Relaxed crystal structures

WFe22B6 (F-43m), relaxed in r2SCAN:
{"group": "F-43m", "cell": {"a": 10.663}, "sites": [["W", "4a", 0, 0, 0], ["Fe", "4b", 0.5, 0.5, 0.5], ["Fe", "4c", 0.25, 0.25, 0.25], ["Fe", "16e", 0.6343, 0.6343, 0.6343], ["Fe", "16e", 0.8686, 0.8686, 0.8686], ["Fe", "48h", 0.078, 0.078, 0.2506], ["B", "24g", 0.5254, 0.25, 0.25]]}

Fe4Ni3 (P-1), relaxed in r2SCAN:
{"group": "P-1", "cell": {"a": 5.012, "b": 5.665, "c": 6.175, "alpha": 67.91, "beta": 89.08, "gamma": 77.45}, "sites": [["Fe", "1a", 0, 0, 0], ["Fe", "1d", 0.5, 0, 0], ["Fe", "2i", 0.0785, 0.7103, 0.4334], ["Fe", "2i", 0.2192, 0.142, 0.2932], ["Fe", "2i", 0.3646, 0.5638, 0.148], ["Ni", "2i", 0.1402, 0.4305, 0.859], ["Ni", "2i", 0.2841, 0.8572, 0.7154], ["Ni", "2i", 0.4254, 0.2839, 0.5756]]}

Fe4Ni3 (I4/mmm), relaxed in r2SCAN:
{"group": "I4/mmm", "cell": {"a": 2.507, "c": 25.087}, "sites": [["Ni", "2a", 0, 0, 0], ["Ni", "4e", 0, 0, 0.1411], ["Fe", "4e", 0, 0, 0.2886], ["Fe", "4e", 0, 0, 0.4294]]}
